Relaxed structures from a DFT study of an O vacancy near the interface of amorphous HfO2 on amorphous Al2O3

They can include metastable forms and reference structures, such as a clean host or a free molecule. Learned potentials proposed many of the starting structures, and made any amorphous part.

A reaction's end (Al52H2Hf40O157), relaxed in r2SCAN:
251
Lattice="11 0 0 0 11 0 0 0 23.3476" pbc="T T T"
Al 7.798 5.739 0.035
Al 3.292 7.179 0.057
O 0.754 4.521 0.178
Hf 0.046 6.562 0.271
Hf 1.181 9.519 0.341
O 2.418 0.184 0.542
Hf 4.708 2.284 0.456
O 9.666 3.093 0.536
O 3.749 5.47 0.558
O 7.117 7.262 0.66
Hf 8.177 1.843 0.808
Hf 4.511 9.997 1.002
Hf 8.062 8.958 1.086
O 1.737 7.627 1.194
O 10.038 8.235 1.156
O 4.422 7.842 1.35
O 8.603 10.986 1.462
O 7.488 4.979 1.63
O 0.997 1.956 1.695
O 6.316 9.836 1.816
Hf 5.37 5.824 1.857
O 4.416 1.134 2.02
O 5.068 3.756 1.958
O 10.186 5.648 2.032
Hf 0.074 3.783 2.171
O 0.854 9.903 2.345
O 7.064 1.77 2.607
O 3.417 9.937 2.681
Hf 2.348 0.735 2.766
O 1.649 4.434 3.052
Hf 2.889 7.997 3.094
Hf 10.653 8.381 3.146
O 8.445 9.053 3.17
O 3.905 6.283 3.327
Hf 8.442 5.271 3.376
Hf 7.384 10.907 3.381
O 6.584 6.463 3.512
O 9.551 3.486 3.557
Hf 5.3 2.634 3.665
O 1.155 7.22 3.718
O 3.487 1.839 4.137
O 9.424 6.987 4.178
O 7.086 3.958 4.355
O 8.978 0.562 4.481
O 1.267 0.869 4.45
O 4.522 4.232 4.604
Hf 2.626 5.15 4.611
Hf 7.469 7.941 4.732
O 6.353 9.749 4.721
O 3.217 8.493 4.988
O 10.77 9.177 4.986
O 6.466 1.536 5.13
Hf 8.399 2.506 5.06
Hf 10.776 0.121 5.491
O 1.911 3.509 5.561
Hf 5.731 5.558 5.626
O 7.77 6.037 5.719
O 5.78 7.586 5.888
O 1.35 6.058 6.035
Hf 4.65 9.28 6.023
O 4.181 0.256 6.066
Hf 2.643 1.633 6.105
O 10.073 5.094 6.104
Hf 10.56 7.192 6.064
O 10.297 2.092 6.18
O 8.583 8.611 6.22
O 3.833 5.845 6.476
O 1.429 0.031 6.83
O 8.115 3.184 6.911
O 4.354 2.812 6.962
Hf 0.65 4.139 7
Hf 5.664 1.234 7.166
O 0.934 8.222 7.303
O 9.917 10.63 7.417
O 7.748 0.828 7.467
O 6.305 5.023 7.508
Hf 8.445 5.122 7.472
Hf 2.573 6.97 7.644
Hf 7.934 9.84 7.574
O 5.893 10.127 7.674
O 1.615 2.445 7.835
O 9.619 6.933 7.84
O 3.711 8.714 7.839
Hf 9.436 1.8 8.079
O 10.091 3.814 8.398
O 1.499 5.355 8.388
Hf 0.667 9.946 8.361
O 3.863 0.805 8.649
Hf 4.893 4.038 8.576
O 6.006 2.35 8.885
O 4.132 5.911 9.27
O 0.013 0.834 9.369
O 8.408 9.244 9.359
Hf 4.287 9.952 9.414
O 8.399 5.491 9.527
Hf 2.223 1.679 9.616
O 3.217 3.526 9.673
O 2.135 10.359 9.751
O 2.255 7.34 9.894
Hf 9.456 7.339 9.85
O 0.009 8.695 9.912
O 8.872 2.195 9.98
O 5.797 8.483 9.984
Hf 2.207 5.25 10.263
O 5.874 10.97 10.393
Hf 9.653 4.054 10.486
O 0.831 3.785 10.554
O 5.689 4.005 10.697
Hf 4.542 7.159 10.829
Hf 5.616 1.914 10.856
O 10.576 6.06 10.983
Hf 7.258 9.62 11.045
O 3.651 8.975 11.234
Hf 10.208 0.85 11.291
O 3.741 1.514 11.256
Hf 1.534 8.903 11.347
O 8.415 7.893 11.486
O 1.308 1.455 11.593
O 8.261 0.278 11.747
Al 6.646 4.823 11.866
O 6.185 6.536 11.936
O 8.363 4.484 11.992
O 3.198 5.978 11.959
O 10.194 2.704 12.094
O 10.99 10.12 12.099
Al 0.896 3.186 12.235
Al 2.757 1.216 12.737
O 6.461 2.027 12.691
Al 10.746 6.276 12.755
O 1.114 7.455 12.819
Al 7.496 7.358 12.946
O 6.841 9.121 12.977
O 0.64 4.779 13.113
O 2.125 10.467 13.22
Al 8.114 1.309 13.319
O 2.254 2.915 13.384
O 6.612 4.551 13.62
O 9.068 6.359 13.569
Al 2.721 6.616 13.592
O 4.242 0.648 13.684
O 9.823 0.732 13.669
Al 8.381 4.544 13.942
Al 0.331 10.666 13.877
O 3.51 8.202 14.005
Al 5.63 1.539 14.215
O 8.625 2.809 14.26
O 4.356 5.883 14.311
Al 3.561 10.014 14.273
O 7.023 0.457 14.547
Al 1.522 4.094 14.703
O 6.751 7.319 14.68
Al 6.815 9.681 14.67
Al 5.382 4.592 14.809
O 0.846 1.195 14.909
Al 10.208 2.117 14.91
Al 4.887 7.5 14.982
O 1.986 5.835 15.071
O 10.801 9.625 15.208
O 5.154 9.476 15.296
O 5.21 2.862 15.379
O 10.837 3.794 15.361
O 8.198 9.142 15.648
O 8.465 5.182 15.808
Al 8.215 7.248 15.838
O 3.034 10.8 15.791
O 2.41 3.191 16.017
H 6.207 5.236 15.965
Al 2.165 1.34 16.066
O 9.581 1.221 16.302
O 9.974 7.071 16.252
Al 9.278 10.417 16.357
Al 10.253 5.158 16.488
Al 0.043 8.454 16.513
O 4.3 7.215 16.651
Al 2.33 6.269 16.809
Al 4.304 10.324 17.004
Al 5.435 2.441 17.196
O 1.626 7.93 17.159
O 5.266 0.755 17.31
O 7.165 2.961 17.301
Al 7.376 4.852 17.267
O 0.79 5.488 17.339
O 7.256 6.99 17.416
Al 8.408 1.704 17.502
H 5.732 4.742 17.534
O 7.943 0.001 17.576
O 10.318 9.709 17.631
O 2.467 1.542 17.777
Al 2.531 3.389 17.809
Al 5.553 7.583 17.828
O 9.733 4.396 18.03
O 3.195 5.181 17.965
O 5.486 9.315 17.975
O 2.94 10.074 18.225
O 4.339 3.132 18.536
Al 4.802 4.979 18.726
Al 2.089 8.662 18.705
Al 6.819 10.253 18.666
O 1.222 3.534 19.01
Al 0.201 5.005 19.02
O 9.044 2.055 19.078
O 7.653 5.14 19.052
Al 10.657 10.387 19.231
Al 2.647 0.504 19.287
O 5.293 6.628 19.268
Al 7.975 6.947 19.297
O 7.567 8.828 19.448
Al 8.83 3.851 19.544
O 0.807 0.652 19.563
O 9.674 6.986 19.551
O 0.659 9.011 19.688
O 1.073 6.26 19.987
O 3.027 7.917 19.971
O 6.67 0.418 20.078
Al 0.964 2.309 20.25
O 2.704 1.94 20.393
O 5.313 4.463 20.4
O 9.399 10.782 20.376
Al 8.224 1.3 20.506
Al 3.919 3.166 20.476
Al 10.978 7.582 20.48
O 10.275 4.177 20.571
O 3.771 10.634 20.551
O 7.811 3.068 20.837
Al 2.641 6.32 20.813
O 7.265 6.995 21.041
O 2.944 4.538 21.146
Al 5.718 6.134 21.091
Al 7.247 8.741 21.19
Al 3.966 8.888 21.165
Al 5.275 0.299 21.27
O 5.076 2.235 21.447
O 5.657 9.373 21.543
Al 6.389 3.51 21.677
O 4.298 6.991 21.767
O 0.475 2.417 21.963
Al 9.524 10.654 22.128
O 0.079 8.107 22.192
O 8.463 1.042 22.291
Al 10.374 3.877 22.374
O 8.375 9.326 22.429
O 6.4 5.119 22.481
O 1.925 6.363 22.462
O 9.448 5.554 22.738
O 3.107 8.986 22.803
Al 2.503 4.582 22.939
O 0.062 10.959 22.883
O 5.18 0.388 23.05
Al 1.367 1.576 23.306
O 6.628 2.74 23.316
O 2.845 2.821 23.253

A reaction's end (Al52Hf40O157), relaxed in r2SCAN:
249
Lattice="11 0 0 0 11 0 0 0 23.3476" pbc="T T T"
Al 7.793 5.732 -0.001
Al 3.312 7.172 0.021
O 0.768 4.52 0.158
Hf 0.056 6.558 0.247
Hf 1.192 9.508 0.335
Hf 4.716 2.31 0.446
O 2.426 0.173 0.533
O 9.686 3.081 0.516
O 3.767 5.464 0.531
O 7.127 7.256 0.634
Hf 8.183 1.847 0.805
Hf 4.519 9.999 0.968
O 10.056 8.233 1.148
Hf 8.072 8.949 1.073
O 1.751 7.612 1.169
O 4.43 7.836 1.326
O 8.606 10.984 1.461
O 7.49 4.972 1.597
O 1.006 1.947 1.687
O 6.322 9.833 1.791
Hf 5.368 5.831 1.851
O 4.412 1.16 2.011
O 5.076 3.768 1.961
O 10.196 5.648 2.02
Hf 0.081 3.777 2.156
O 0.883 9.865 2.35
O 7.066 1.764 2.611
O 3.443 9.94 2.652
Hf 2.356 0.727 2.76
O 1.653 4.416 3.05
Hf 2.897 8.001 3.067
Hf 10.665 8.34 3.145
O 8.444 9.034 3.16
Hf 8.439 5.262 3.341
O 3.91 6.285 3.322
Hf 7.388 10.892 3.364
O 9.55 3.479 3.536
O 6.599 6.46 3.495
Hf 5.292 2.633 3.664
O 1.18 7.186 3.7
O 3.483 1.831 4.141
O 9.421 6.964 4.183
O 7.09 3.965 4.343
O 1.26 0.858 4.446
O 8.966 0.557 4.485
O 4.509 4.229 4.611
Hf 2.606 5.164 4.608
Hf 7.46 7.934 4.73
O 6.351 9.749 4.714
O 3.208 8.527 4.956
O 10.768 9.158 4.976
O 6.45 1.556 5.15
Hf 8.39 2.506 5.054
Hf 10.766 0.105 5.484
O 1.903 3.516 5.571
Hf 5.714 5.553 5.637
O 7.746 6.046 5.751
O 5.757 7.584 5.864
O 1.319 6.053 6.044
Hf 4.635 9.278 6.018
O 4.173 0.259 6.077
Hf 2.626 1.629 6.1
O 10.047 5.081 6.122
Hf 10.52 7.18 6.084
O 10.284 2.084 6.184
O 8.574 8.606 6.221
O 3.808 5.868 6.462
O 1.415 0.018 6.831
O 8.096 3.172 6.911
O 4.336 2.811 6.995
Hf 0.629 4.127 7.011
Hf 5.649 1.234 7.178
O 0.909 8.208 7.313
O 9.9 10.62 7.41
O 7.727 0.818 7.499
O 6.27 5.006 7.518
Hf 8.417 5.108 7.485
Hf 7.921 9.83 7.585
Hf 2.546 6.953 7.652
O 5.879 10.112 7.681
O 1.594 2.427 7.835
O 3.695 8.693 7.836
O 9.588 6.921 7.858
Hf 9.421 1.796 8.085
O 10.063 3.806 8.421
O 1.492 5.332 8.399
Hf 0.643 9.934 8.361
Hf 4.873 4.027 8.615
O 3.86 0.782 8.658
O 5.996 2.352 8.917
O 4.116 5.898 9.291
O 10.988 0.817 9.37
O 8.39 9.239 9.376
Hf 4.278 9.923 9.414
O 8.365 5.477 9.539
Hf 2.21 1.653 9.608
O 3.177 3.512 9.68
O 2.119 10.337 9.747
O 2.218 7.308 9.921
Hf 9.423 7.326 9.866
O 10.985 8.678 9.916
O 8.845 2.179 9.993
O 5.794 8.446 10.009
Hf 2.179 5.23 10.286
O 5.854 10.94 10.414
Hf 9.572 4.05 10.522
O 0.772 3.797 10.562
O 5.617 3.983 10.783
Hf 5.603 1.891 10.868
Hf 4.54 7.127 10.858
O 10.512 6.048 11.017
Hf 7.243 9.6 11.067
O 3.719 1.499 11.24
O 3.637 8.947 11.227
Hf 10.19 0.835 11.292
Hf 1.519 8.881 11.342
O 8.37 7.86 11.499
O 1.282 1.447 11.582
O 8.244 0.264 11.768
O 3.206 5.943 11.999
O 6.133 6.482 12.027
O 10.156 2.688 12.113
O 8.247 4.438 12.057
Al 6.51 4.738 12.059
O 10.98 10.108 12.101
Al 0.862 3.174 12.227
Al 2.74 1.21 12.722
O 6.475 2.072 12.693
Al 10.732 6.268 12.777
O 1.109 7.441 12.823
Al 7.475 7.318 12.972
O 6.823 9.085 12.999
O 0.619 4.766 13.111
O 2.127 10.455 13.215
Al 8.124 1.319 13.328
O 2.234 2.908 13.359
O 4.255 0.638 13.635
O 9.056 6.332 13.59
Al 2.728 6.607 13.607
O 9.822 0.718 13.684
O 6.57 4.554 13.854
Al 0.334 10.654 13.873
Al 8.363 4.527 13.988
O 3.54 8.187 13.982
Al 5.628 1.543 14.184
Al 3.581 10.013 14.25
O 8.629 2.794 14.299
O 7.015 0.465 14.531
O 4.38 5.844 14.47
Al 1.51 4.096 14.681
O 6.744 7.282 14.728
Al 6.826 9.698 14.668
O 0.864 1.187 14.889
Al 10.222 2.107 14.914
Al 4.891 7.512 14.997
Al 5.385 4.593 15.145
O 1.96 5.842 15.054
O 10.819 9.612 15.209
O 5.169 9.48 15.295
O 5.212 2.771 15.423
O 10.825 3.801 15.361
O 8.219 9.154 15.618
O 8.405 5.177 15.834
O 3.086 10.824 15.769
Al 8.21 7.272 15.865
Al 2.189 1.347 16.035
O 2.403 3.192 15.976
O 9.972 7.054 16.239
O 9.649 1.203 16.32
Al 9.309 10.405 16.355
Al 10.258 5.164 16.49
Al 0.05 8.437 16.511
O 4.266 7.298 16.658
Al 2.343 6.277 16.786
Al 4.315 10.299 17.006
O 1.628 7.926 17.148
Al 5.504 2.351 17.187
O 7.222 2.884 17.334
Al 7.382 4.746 17.263
O 0.804 5.494 17.328
O 5.343 0.672 17.42
O 7.296 7.117 17.438
Al 8.496 1.672 17.534
O 10.339 9.691 17.633
O 7.988 10.991 17.576
O 2.532 1.552 17.739
Al 2.571 3.394 17.76
Al 5.567 7.603 17.799
O 3.25 5.157 17.868
O 9.747 4.393 18.025
O 5.47 9.308 18.007
O 2.931 10.078 18.197
O 4.433 3.144 18.427
Al 4.937 4.952 18.477
Al 6.785 10.312 18.638
Al 2.101 8.66 18.69
O 1.259 3.538 18.971
Al 0.232 5.002 19.005
O 7.638 5.136 19.001
O 9.116 2.057 19.103
O 5.308 6.579 19.173
Al 7.981 7.005 19.242
Al 10.69 10.39 19.23
Al 2.687 0.513 19.254
O 7.579 8.897 19.447
O 0.853 0.657 19.536
Al 8.857 3.862 19.541
O 9.68 6.986 19.532
O 0.683 9.01 19.69
O 3.063 7.924 19.938
O 1.103 6.269 19.955
O 6.693 0.454 20.083
Al 1.015 2.314 20.22
O 2.766 1.976 20.32
O 5.361 4.448 20.285
Al 3.977 3.213 20.414
O 9.444 10.795 20.384
Al 8.261 1.302 20.512
Al 10.991 7.576 20.461
O 3.794 10.647 20.526
O 10.308 4.201 20.555
O 7.855 3.078 20.836
Al 2.681 6.322 20.779
Al 5.723 6.11 20.998
O 7.25 7.012 20.972
O 2.985 4.545 21.125
Al 3.986 8.898 21.14
Al 7.248 8.756 21.171
Al 5.288 0.325 21.26
O 5.087 2.262 21.432
Al 6.41 3.51 21.643
O 5.665 9.394 21.556
O 4.324 6.983 21.719
O 0.505 2.413 21.931
Al 9.538 10.648 22.131
O 0.083 8.099 22.176
O 8.475 1.037 22.297
Al 10.393 3.873 22.355
O 6.41 5.121 22.415
O 1.944 6.359 22.428
O 8.386 9.321 22.419
O 9.453 5.547 22.723
O 3.119 8.98 22.776
Al 2.517 4.579 22.907
O 0.074 10.959 22.892
O 5.179 0.415 23.04
O 2.848 2.818 23.24
Al 1.373 1.568 23.296
O 6.645 2.752 23.301

A reaction's end (Al52H2Hf40O157), relaxed in HSE06:
251
Lattice="11 0 0 0 11 0 0 0 23.3476" pbc="T T T"
Al 7.759 5.729 0.046
Al 3.285 7.284 0.075
O 0.763 4.58 0.166
Hf 10.976 6.623 0.274
O 2.272 0.277 0.43
Hf 1.161 9.554 0.354
Hf 4.838 2.289 0.488
O 9.749 3.013 0.486
O 3.718 5.608 0.605
O 7.021 7.238 0.665
Hf 8.204 1.803 0.789
Hf 4.494 10.046 1.044
Hf 7.966 8.953 1.11
O 1.662 7.717 1.219
O 9.912 8.196 1.173
O 4.383 7.915 1.399
O 8.555 10.951 1.44
O 1.02 2.056 1.642
O 7.466 4.993 1.64
Hf 5.342 5.878 1.904
O 6.258 9.836 1.913
O 4.325 1.103 1.977
O 5.051 3.782 1.965
O 10.154 5.653 2.005
Hf 0.073 3.851 2.185
O 0.677 10.02 2.27
O 6.96 1.736 2.49
O 3.223 9.962 2.594
Hf 2.325 0.818 2.743
O 1.628 4.493 3.081
Hf 2.85 8.016 3.134
Hf 10.581 8.492 3.146
O 8.397 9.081 3.186
O 3.87 6.302 3.346
Hf 8.421 5.291 3.385
Hf 7.352 10.945 3.445
O 9.548 3.509 3.535
O 6.572 6.486 3.529
Hf 5.327 2.663 3.686
O 1.085 7.347 3.744
O 3.505 1.876 4.117
O 9.405 7.01 4.157
O 7.101 3.949 4.341
O 9.013 0.623 4.42
O 1.284 0.899 4.437
O 4.56 4.261 4.615
Hf 2.662 5.122 4.664
Hf 7.475 7.956 4.767
O 6.414 9.771 4.829
O 6.532 1.508 5.033
O 3.26 8.56 4.969
O 10.71 9.232 4.992
Hf 8.43 2.531 5.074
Hf 10.793 0.164 5.489
O 1.932 3.485 5.562
Hf 5.739 5.578 5.666
O 7.776 6.026 5.71
O 5.796 7.597 5.919
O 4.237 0.256 6.006
O 1.349 6.035 6.029
Hf 10.566 7.175 6.035
Hf 2.692 1.621 6.132
O 10.071 5.07 6.074
Hf 4.65 9.277 6.115
O 10.304 2.111 6.184
O 8.6 8.566 6.263
O 3.833 5.879 6.464
O 1.426 0.029 6.806
O 4.405 2.812 6.939
O 8.11 3.175 6.925
Hf 0.65 4.109 6.992
Hf 5.651 1.208 7.219
O 0.939 8.21 7.266
O 7.735 0.826 7.447
O 9.905 10.646 7.409
O 6.32 5.019 7.519
Hf 8.47 5.116 7.475
Hf 7.929 9.835 7.572
Hf 2.557 6.967 7.679
O 5.891 10.127 7.726
O 1.647 2.447 7.815
O 9.665 6.885 7.831
O 3.707 8.704 7.897
Hf 9.421 1.793 8.088
Hf 0.66 9.925 8.334
O 10.094 3.804 8.397
O 1.575 5.267 8.362
O 3.794 0.748 8.505
Hf 4.925 4.026 8.608
O 5.915 2.269 8.947
O 0.045 0.824 9.337
O 4.13 5.881 9.285
O 8.359 9.197 9.344
O 8.416 5.479 9.514
Hf 4.295 10.02 9.523
Hf 2.203 1.614 9.592
O 2.105 10.312 9.729
O 3.29 3.437 9.774
O 2.171 7.274 9.841
Hf 9.426 7.314 9.848
O 10.97 8.695 9.876
O 8.909 2.161 9.975
O 5.763 8.513 10.02
Hf 2.229 5.195 10.259
O 5.894 0.022 10.47
Hf 9.637 4.03 10.503
O 0.828 3.775 10.564
O 5.85 4.065 10.551
Hf 4.562 7.139 10.833
Hf 5.484 2.021 10.965
O 10.544 6.047 10.998
O 3.665 1.177 11.1
Hf 7.256 9.628 11.075
O 3.593 8.913 11.228
Hf 10.278 0.805 11.281
Hf 1.502 8.826 11.298
O 8.386 7.859 11.478
O 1.321 1.438 11.585
O 8.42 0.131 11.764
Al 6.619 4.77 11.922
O 3.166 6.006 11.927
O 8.345 4.471 12.019
O 6.161 6.498 11.958
O 10.187 2.679 12.072
O 0.075 10.089 12.109
Al 0.887 3.144 12.241
O 6.731 1.925 12.529
Al 2.816 1.133 12.695
Al 10.735 6.248 12.759
O 1.101 7.427 12.833
Al 7.495 7.309 12.947
O 6.831 9.049 12.999
O 0.67 4.763 13.115
Al 8.237 1.262 13.303
O 2.156 10.467 13.325
O 2.172 2.811 13.437
O 4.384 0.443 13.464
O 9.072 6.342 13.58
Al 2.675 6.582 13.583
O 9.942 0.742 13.664
O 6.594 4.574 13.726
Al 4.89 4.019 13.916
Al 8.35 4.495 13.937
Al 0.401 10.656 13.914
Al 5.686 1.483 13.954
O 3.588 8.109 14.025
O 8.692 2.783 14.273
O 4.268 5.662 14.256
Al 3.656 9.967 14.272
O 7.08 0.422 14.472
Al 1.518 4.09 14.702
O 6.726 7.211 14.704
Al 6.798 9.674 14.663
Al 10.261 2.096 14.942
Al 4.897 7.212 14.92
O 0.862 1.16 15.047
O 1.928 5.856 15.106
O 10.792 9.596 15.202
O 5.274 2.622 15.256
O 10.851 3.805 15.387
O 5.174 9.494 15.354
O 8.182 9.105 15.636
O 3.2 10.932 15.748
O 8.452 5.185 15.775
Al 8.198 7.233 15.833
H 6.244 4.999 15.946
O 2.422 3.253 16.022
Al 2.26 1.407 16.051
O 9.972 7.07 16.226
O 9.601 1.171 16.297
Al 9.296 10.368 16.337
Al 10.306 5.218 16.409
H 5.775 4.949 16.533
Al 0.064 8.44 16.501
O 4.33 7.028 16.61
Al 2.334 6.26 16.838
Al 5.584 2.306 16.976
Al 4.369 10.319 16.972
O 7.281 2.922 17.222
O 1.657 7.942 17.157
Al 7.844 4.654 17.359
O 0.741 5.552 17.374
O 7.286 6.979 17.434
O 5.446 0.646 17.507
Al 8.468 1.635 17.51
O 10.363 9.702 17.622
O 8 10.951 17.597
O 2.663 1.601 17.761
Al 2.635 3.413 17.805
Al 5.555 7.515 17.773
O 4.636 3.379 17.976
O 9.601 4.454 17.961
O 5.42 9.222 17.98
O 3.093 5.222 18.14
O 2.947 10.12 18.187
Al 6.703 10.318 18.583
Al 2.083 8.722 18.688
Al 4.693 4.891 18.824
O 1.147 3.519 18.888
Al 0.208 5.038 19.022
O 9.071 2.063 19.087
O 7.536 5.039 19.076
Al 2.741 0.568 19.249
O 5.319 6.496 19.192
Al 10.697 10.428 19.206
Al 7.891 6.978 19.263
O 7.497 8.863 19.407
O 0.885 0.681 19.531
Al 8.82 3.828 19.615
O 9.586 6.978 19.556
O 0.65 9.034 19.689
O 0.992 6.333 20.003
O 3.021 7.976 19.955
O 6.687 0.4 20.087
Al 1.007 2.346 20.182
O 2.78 2.103 20.256
O 9.442 10.78 20.371
Al 8.228 1.26 20.492
O 10.285 4.205 20.548
O 5.102 4.396 20.505
Al 10.884 7.637 20.462
O 3.76 10.708 20.559
Al 2.558 6.429 20.818
O 7.828 3.031 20.855
O 7.178 7.014 20.986
Al 5.66 6.12 21.088
Al 7.175 8.758 21.128
Al 3.712 3.216 21.157
O 2.725 4.686 21.163
Al 3.931 8.951 21.158
Al 5.302 0.306 21.283
O 5.135 2.181 21.494
O 5.61 9.396 21.515
Al 6.395 3.485 21.652
O 4.262 7.021 21.747
O 0.529 2.441 21.919
Al 9.431 10.567 22.111
O 10.967 8.182 22.184
O 8.42 0.992 22.276
Al 10.406 3.912 22.368
O 6.418 5.105 22.412
O 8.269 9.287 22.425
O 1.883 6.525 22.495
O 9.419 5.539 22.741
O 3.11 9.051 22.816
O 10.907 10.969 22.934
O 3.232 3.11 22.97
Al 2.486 4.766 22.978
O 5.247 0.365 23.08
Al 0.947 1.418 23.322
O 6.706 2.785 23.311
